Relaxed structures from a DFT study of the gas-phase oxidative addition CoCp(CO) + NH3 → CoH(NH2)Cp(CO)

They can include metastable forms and fragments. Learned potentials proposed many of the starting structures.

A free molecule (6 C, 1 Co, 8 H, 1 N and 1 O atoms, singlet), relaxed in ωB97X-D3(BJ):
17
pbc="F F F"
Co 0.481 -0.127 0.143
C -0.667 1.517 -0.421
H -0.467 2.525 -0.064
C -1.517 0.56 0.21
H -2.039 0.712 1.153
C -1.461 -0.646 -0.524
H -1.985 -1.572 -0.287
C -0.568 -0.44 -1.633
H -0.3 -1.18 -2.387
C -0.102 0.901 -1.577
H 0.6 1.361 -2.271
C 1.354 -1.616 0.385
O 1.967 -2.558 0.578
H 1.808 0.402 -0.08
N 0.749 0.289 1.991
H 0.41 -0.48 2.568
H 1.738 0.352 2.214

The reactants' complex (6 C, 1 Co, 8 H, 1 N and 1 O atoms, triplet), relaxed in ωB97X-D3(BJ):
17
pbc="F F F"
Co -0.185 0.652 -0.016
C -1.208 -0.942 1.241
H -2.128 -0.763 1.798
C -1.121 -1.418 -0.098
H -1.961 -1.69 -0.738
C 0.257 -1.508 -0.442
H 0.654 -1.862 -1.395
C 1.023 -1.077 0.676
H 2.112 -1.059 0.745
C 0.112 -0.706 1.713
H 0.381 -0.355 2.71
C -1.584 1.804 -0.144
O -2.573 2.385 -0.158
N 1.37 1.542 -1.294
H 1.059 1.414 -2.252
H 1.541 2.533 -1.159
H 2.25 1.049 -1.186
